Relaxed structures: P6/mmm LaCu2(0001) on P63mc AlN(11-20)

5 cells of LaCu2(0001) on 3 of AlN(11-20), with [1-100] along [1-101]; the film is strained by +4.9% and −3.8% in the plane and −0.1% along its normal. The learned potential PET-MAD placed the film on the substrate, for up to three pairs of terminations. DFT then relaxed up to 6 Å on each side of the interface, with the rest of the substrate held and the rest of the film rigid, and the same atoms of each slab alone.

The interface (72 Al, 30 Cu, 15 La and 72 N atoms), relaxed in r2SCAN+rVV10:
189
Lattice="4.9718 5.3721 0 -9.9436 5.3721 0 0 0 40.96" pbc="T T F"
N -4.349 4.478 6.515
N 0.623 4.478 6.515
N -6.837 6.269 6.514
N -1.865 6.269 6.514
N 3.107 6.269 6.514
N -4.349 9.85 6.515
Al -0.103 0.734 6.686
Al -7.559 4.64 6.682
Al -2.587 4.64 6.682
Al 2.385 4.64 6.682
Al -5.074 6.106 6.686
Al -0.103 6.106 6.686
Al -2.484 1.804 7.998
N 0.591 1.79 8.035
Al -4.971 3.568 7.997
N -1.895 3.582 8.033
Al 0.001 3.568 7.997
N 3.077 3.582 8.033
Al -7.456 7.176 7.998
N -4.381 7.162 8.035
Al -2.484 7.176 7.998
N 0.591 7.162 8.035
Al -4.971 8.94 7.997
N -1.895 8.954 8.033
Al -0.009 0.891 9.609
Al -7.466 4.482 9.608
N -4.394 4.468 9.59
Al -2.494 4.482 9.608
N 0.577 4.468 9.59
Al 2.478 4.482 9.608
N -6.881 6.277 9.59
Al -4.981 6.263 9.609
N -1.909 6.277 9.59
Al -0.009 6.263 9.609
N 3.063 6.277 9.59
N -4.394 9.84 9.59
Al -2.494 1.794 11.145
N 0.582 1.79 11.143
Al -4.98 3.579 11.144
N -1.904 3.582 11.142
Al -0.009 3.579 11.144
N 3.068 3.582 11.142
Al -7.466 7.166 11.145
N -4.39 7.162 11.143
Al -2.494 7.166 11.145
N 0.582 7.162 11.143
Al -4.98 8.951 11.144
N -1.904 8.954 11.142
Al -0.008 0.895 12.691
Al -7.466 4.477 12.691
N -4.392 4.477 12.691
Al -2.494 4.477 12.691
N 0.58 4.477 12.691
Al 2.478 4.477 12.691
N -6.878 6.267 12.691
Al -4.98 6.267 12.691
N -1.906 6.267 12.691
Al -0.008 6.267 12.691
N 3.066 6.267 12.691
N -4.392 9.849 12.691
Al -2.494 1.791 14.242
N 0.58 1.791 14.242
Al -4.98 3.581 14.242
N -1.906 3.581 14.242
Al -0.008 3.581 14.242
N 3.066 3.581 14.242
Al -7.466 7.163 14.242
N -4.392 7.163 14.242
Al -2.494 7.163 14.242
N 0.58 7.163 14.242
Al -4.98 8.954 14.242
N -1.906 8.954 14.242
Al -0.008 0.895 15.793
Al -7.466 4.477 15.793
N -4.392 4.477 15.793
Al -2.494 4.477 15.793
N 0.58 4.477 15.793
Al 2.478 4.477 15.793
N -6.878 6.267 15.793
Al -4.98 6.267 15.793
N -1.906 6.267 15.793
Al -0.008 6.267 15.793
N 3.066 6.267 15.793
N -4.392 9.849 15.793
Al -2.494 1.791 17.344
N 0.58 1.791 17.344
Al -4.98 3.581 17.344
N -1.906 3.581 17.344
Al -0.008 3.581 17.344
N 3.066 3.581 17.344
Al -7.466 7.163 17.344
N -4.392 7.163 17.344
Al -2.494 7.163 17.344
N 0.58 7.163 17.344
Al -4.98 8.954 17.344
N -1.906 8.954 17.344
Al -0.009 0.895 18.898
Al -7.471 4.479 18.888
N -4.389 4.476 18.887
Al -2.492 4.472 18.897
N 0.583 4.472 18.893
Al 2.48 4.475 18.903
N -6.878 6.27 18.896
Al -4.98 6.266 18.893
N -1.904 6.263 18.892
Al -0.006 6.262 18.897
N 3.066 6.267 18.901
N -4.397 9.848 18.901
N 0.582 1.783 20.449
Al -4.984 3.571 20.428
N -1.897 3.572 20.442
Al -0.001 3.577 20.448
N -4.392 7.164 20.44
Al -2.493 7.16 20.443
N 0.583 7.157 20.443
N -1.909 8.947 20.417
Al -2.492 1.785 20.459
N 3.064 3.586 20.461
Al -7.466 7.164 20.452
Al -4.985 8.951 20.458
Al 0.001 0.892 22.018
Al -7.467 4.453 21.98
N -4.374 4.477 21.957
Al -2.487 4.481 21.989
N 0.592 4.494 21.99
Al 2.483 4.476 22.042
N -6.868 6.229 21.99
Al -4.975 6.251 21.987
N -1.895 6.252 21.989
Al -0.006 6.276 22.014
N 3.086 6.265 22.032
N -4.386 9.847 22.026
N -1.855 8.855 23.407
N 0.628 1.84 23.498
Al -2.473 1.867 23.528
N 3.099 3.512 23.521
Al -4.978 3.565 23.489
N -1.875 3.619 23.536
Al -0.03 3.608 23.519
Al -7.461 7.128 23.516
N -4.377 7.146 23.512
Al -2.528 7.142 23.522
N 0.641 7.205 23.502
Al -4.977 8.912 23.546
Cu -5.17 5.8 24.88
Cu -2.94 4.581 24.959
Cu 1.801 3.79 25.134
Cu 0.835 5.978 25.059
Cu -0.11 1.235 25.207
Cu -7.073 4.224 25.182
Cu -6.147 7.954 25.604
Cu -1.437 6.398 25.654
Cu -4.402 9.692 25.947
Cu -2.301 2.033 26.065
La -4.878 3.203 27.061
La -3.783 7.081 27.092
La -0.596 4.045 27.184
La 3.081 5.019 27.337
La -7.752 6.285 27.319
Cu -2.534 2.316 28.834
Cu -1.481 6.589 28.964
Cu -4.468 9.77 29.006
Cu -0.209 1.502 29.13
Cu -3.109 4.726 29.072
Cu -2.164 8.998 29.051
Cu -5.454 5.473 29.194
Cu 0.817 5.836 29.17
Cu -6.084 7.924 29.178
Cu 1.472 3.327 29.272
La -4.821 2.963 31.024
La -0.844 4.038 31.024
La 3.134 5.112 31.024
La -7.804 6.187 31.024
La -3.827 7.261 31.024
Cu -0.167 1.514 32.983
Cu -2.502 2.271 32.983
Cu 1.476 3.345 32.983
Cu -3.15 4.737 32.983
Cu -5.485 5.494 32.983
Cu 0.827 5.811 32.983
Cu -1.507 6.569 32.983
Cu -6.133 7.96 32.983
Cu -2.156 9.035 32.983
Cu -4.49 9.792 32.983
La -4.815 2.966 34.616
La -0.838 4.041 34.616
La 3.14 5.115 34.616
La -7.798 6.189 34.616
La -3.821 7.264 34.616

The strained slab of P6/mmm LaCu2(0001) alone (30 Cu and 15 La atoms), relaxed in r2SCAN+rVV10:
45
Lattice="4.9718 5.3721 0 -9.9436 5.3721 0 0 0 22.4" pbc="T T F"
Cu -0.123 1.432 6.583
Cu -2.472 2.219 6.582
Cu 1.505 3.294 6.583
Cu -3.107 4.655 6.58
Cu -5.456 5.443 6.579
Cu 0.871 5.73 6.583
Cu -1.478 6.517 6.582
Cu -6.09 7.878 6.582
Cu -2.112 8.953 6.582
Cu -4.461 9.741 6.58
La -4.778 2.899 8.355
La -0.802 3.974 8.356
La 3.177 5.047 8.356
La -7.761 6.121 8.355
La -3.784 7.196 8.355
Cu -0.132 1.434 10.288
Cu -2.465 2.221 10.29
Cu 1.512 3.296 10.288
Cu -3.115 4.658 10.289
Cu -5.448 5.445 10.29
Cu 0.862 5.732 10.288
Cu -1.471 6.519 10.289
Cu -6.098 7.881 10.288
Cu -2.121 8.955 10.288
Cu -4.454 9.742 10.29
La -4.781 2.904 12.187
La -0.803 3.978 12.187
La 3.174 5.052 12.187
La -7.764 6.127 12.187
La -3.786 7.201 12.187
Cu -0.127 1.454 14.146
Cu -2.461 2.211 14.146
Cu 1.516 3.285 14.146
Cu -3.11 4.677 14.146
Cu -5.444 5.434 14.146
Cu 0.868 5.752 14.146
Cu -1.467 6.509 14.146
Cu -6.093 7.9 14.146
Cu -2.115 8.975 14.146
Cu -4.45 9.732 14.146
La -4.775 2.906 15.779
La -0.797 3.981 15.779
La 3.18 5.055 15.779
La -7.758 6.129 15.779
La -3.78 7.204 15.779

The interface (72 Al, 30 Cu, 15 La and 72 N atoms), relaxed in r2SCAN+rVV10:
189
Lattice="4.9718 5.3721 0 -9.9436 5.3721 0 0 0 43.2" pbc="T T F"
N -4.349 4.478 7.319
N 0.623 4.478 7.319
N -6.837 6.269 7.318
N -1.865 6.269 7.318
N 3.107 6.269 7.318
N -4.349 9.85 7.319
Al -0.103 0.734 7.489
Al -7.559 4.64 7.486
Al -2.587 4.64 7.486
Al 2.385 4.64 7.486
Al -5.074 6.106 7.489
Al -0.103 6.106 7.489
Al -2.484 1.804 8.801
N 0.591 1.79 8.839
Al -4.971 3.568 8.8
N -1.895 3.582 8.837
Al 0.001 3.568 8.8
N 3.077 3.582 8.837
Al -7.456 7.176 8.801
N -4.381 7.162 8.839
Al -2.484 7.176 8.801
N 0.591 7.162 8.839
Al -4.971 8.94 8.8
N -1.895 8.954 8.837
Al -0.009 0.891 10.413
Al -7.466 4.482 10.412
N -4.394 4.468 10.394
Al -2.494 4.482 10.412
N 0.577 4.468 10.394
Al 2.478 4.482 10.412
N -6.881 6.277 10.394
Al -4.981 6.263 10.413
N -1.909 6.277 10.394
Al -0.009 6.263 10.413
N 3.063 6.277 10.394
N -4.394 9.84 10.394
Al -2.494 1.794 11.949
N 0.582 1.79 11.947
Al -4.98 3.579 11.948
N -1.904 3.582 11.946
Al -0.009 3.579 11.948
N 3.068 3.582 11.946
Al -7.466 7.166 11.949
N -4.39 7.162 11.947
Al -2.494 7.166 11.949
N 0.582 7.162 11.947
Al -4.98 8.951 11.948
N -1.904 8.954 11.946
Al -0.008 0.895 13.495
Al -7.466 4.477 13.495
N -4.392 4.477 13.495
Al -2.494 4.477 13.495
N 0.58 4.477 13.495
Al 2.478 4.477 13.495
N -6.878 6.267 13.495
Al -4.98 6.267 13.495
N -1.906 6.267 13.495
Al -0.008 6.267 13.495
N 3.066 6.267 13.495
N -4.392 9.849 13.495
Al -2.494 1.791 15.046
N 0.58 1.791 15.046
Al -4.98 3.581 15.046
N -1.906 3.581 15.046
Al -0.008 3.581 15.046
N 3.066 3.581 15.046
Al -7.466 7.163 15.046
N -4.392 7.163 15.046
Al -2.494 7.163 15.046
N 0.58 7.163 15.046
Al -4.98 8.954 15.046
N -1.906 8.954 15.046
Al -0.008 0.895 16.597
Al -7.466 4.477 16.597
N -4.392 4.477 16.597
Al -2.494 4.477 16.597
N 0.58 4.477 16.597
Al 2.478 4.477 16.597
N -6.878 6.267 16.597
Al -4.98 6.267 16.597
N -1.906 6.267 16.597
Al -0.008 6.267 16.597
N 3.066 6.267 16.597
N -4.392 9.849 16.597
Al -2.494 1.791 18.148
N 0.58 1.791 18.148
Al -4.98 3.581 18.148
N -1.906 3.581 18.148
Al -0.008 3.581 18.148
N 3.066 3.581 18.148
Al -7.466 7.163 18.148
N -4.392 7.163 18.148
Al -2.494 7.163 18.148
N 0.58 7.163 18.148
Al -4.98 8.954 18.148
N -1.906 8.954 18.148
Al -0.008 0.894 19.699
Al -7.463 4.473 19.713
N -4.394 4.473 19.696
Al -2.497 4.479 19.697
N 0.583 4.475 19.699
Al 2.479 4.474 19.699
N -6.876 6.265 19.697
Al -4.979 6.266 19.698
N -1.907 6.269 19.7
Al -0.009 6.267 19.709
N 3.065 6.266 19.697
N -4.391 9.848 19.702
Al -2.503 1.794 21.242
N 0.584 1.788 21.246
Al -4.985 3.572 21.245
N -1.908 3.58 21.239
Al -0.014 3.577 21.243
Al -7.465 7.155 21.247
N -4.391 7.161 21.244
N 3.071 3.578 21.25
Al -2.493 7.164 21.255
N 0.571 7.15 21.27
Al -4.971 8.948 21.253
N -1.908 8.956 21.273
Al 0.012 0.884 22.805
N -4.373 4.498 22.772
Al -2.483 4.476 22.803
N 0.572 4.474 22.803
Al 2.459 4.493 22.785
N -6.868 6.25 22.801
Al -4.986 6.273 22.803
N -1.916 6.257 22.81
N 3.091 6.258 22.777
N -4.365 9.85 22.812
Al -7.434 4.446 22.889
Al -0.017 6.269 22.876
N 0.633 1.748 24.334
Al -2.506 1.816 24.279
Al -4.919 3.543 24.269
Al -0.028 3.486 24.296
N -1.878 3.557 24.309
N 3.027 3.644 24.34
Al -2.584 7.149 24.316
Al -7.446 7.236 24.285
N -4.455 7.22 24.321
Al -5.057 8.978 24.306
N 0.636 7.159 24.374
N -1.832 8.877 24.405
La 2.118 4.696 26.405
La 0.67 0.772 26.557
La -2.223 4.013 26.643
La -5.016 6.794 26.629
La -1.288 8.301 26.829
Cu -1.568 1.331 28.363
Cu 0.154 3.204 28.364
Cu -7.454 7.713 28.427
Cu -5.809 9.566 28.426
Cu -3.841 2.091 28.623
Cu -6.912 5.304 28.638
Cu -0.442 5.612 28.555
Cu -3.548 8.81 28.62
Cu -4.518 4.517 28.698
Cu -2.812 6.378 28.657
La -2.135 3.823 30.448
La 1.832 4.887 30.385
La -9.2 6.002 30.427
La -5.215 7.066 30.467
La -1.202 8.11 30.543
Cu -1.518 1.291 32.365
Cu 0.12 3.135 32.366
Cu -4.502 4.514 32.365
Cu -6.841 5.284 32.366
Cu -0.524 5.588 32.365
Cu -2.864 6.358 32.366
Cu 1.114 7.433 32.366
Cu -7.485 7.737 32.365
Cu -3.507 8.812 32.365
Cu -5.847 9.581 32.366
La -2.186 3.827 34.286
La 1.791 4.901 34.286
La -9.146 5.976 34.286
La -5.169 7.05 34.286
La -1.192 8.124 34.286
Cu -1.513 1.294 36.038
Cu 0.125 3.144 36.037
Cu -4.496 4.517 36.038
Cu -6.836 5.293 36.037
Cu -0.519 5.591 36.038
Cu -2.858 6.368 36.037
Cu 1.119 7.442 36.037
Cu -7.479 7.74 36.038
Cu -3.502 8.815 36.038
Cu -5.842 9.591 36.037

The strained slab of P6/mmm LaCu2(0001) alone (30 Cu and 15 La atoms), relaxed in r2SCAN+rVV10:
45
Lattice="4.9718 5.3721 0 -9.9436 5.3721 0 0 0 22.4" pbc="T T F"
La -2.236 3.774 6.573
La 1.74 4.848 6.572
La -9.198 5.922 6.571
La -5.218 6.998 6.572
La -1.243 8.072 6.573
Cu -1.557 1.241 8.238
Cu 0.069 3.079 8.238
Cu -4.54 4.464 8.239
Cu -6.891 5.229 8.237
Cu -0.563 5.539 8.24
Cu -2.914 6.303 8.24
Cu 1.063 7.378 8.238
Cu -7.523 7.688 8.237
Cu -3.546 8.762 8.24
Cu -5.897 9.527 8.237
La -2.235 3.767 10.201
La 1.743 4.842 10.2
La -9.196 5.917 10.199
La -5.219 6.99 10.2
La -1.241 8.065 10.2
Cu -1.562 1.24 12.101
Cu 0.077 3.084 12.102
Cu -4.545 4.463 12.101
Cu -6.884 5.233 12.102
Cu -0.567 5.538 12.101
Cu -2.907 6.308 12.102
Cu 1.071 7.382 12.102
Cu -7.528 7.686 12.101
Cu -3.55 8.761 12.101
Cu -5.89 9.531 12.102
La -2.229 3.776 14.022
La 1.748 4.851 14.022
La -9.19 5.925 14.022
La -5.212 6.999 14.022
La -1.235 8.074 14.022
Cu -1.556 1.243 15.775
Cu 0.081 3.094 15.773
Cu -4.54 4.466 15.775
Cu -6.879 5.242 15.773
Cu -0.562 5.541 15.775
Cu -2.902 6.317 15.773
Cu 1.076 7.391 15.773
Cu -7.523 7.689 15.775
Cu -3.545 8.764 15.775
Cu -5.885 9.54 15.773
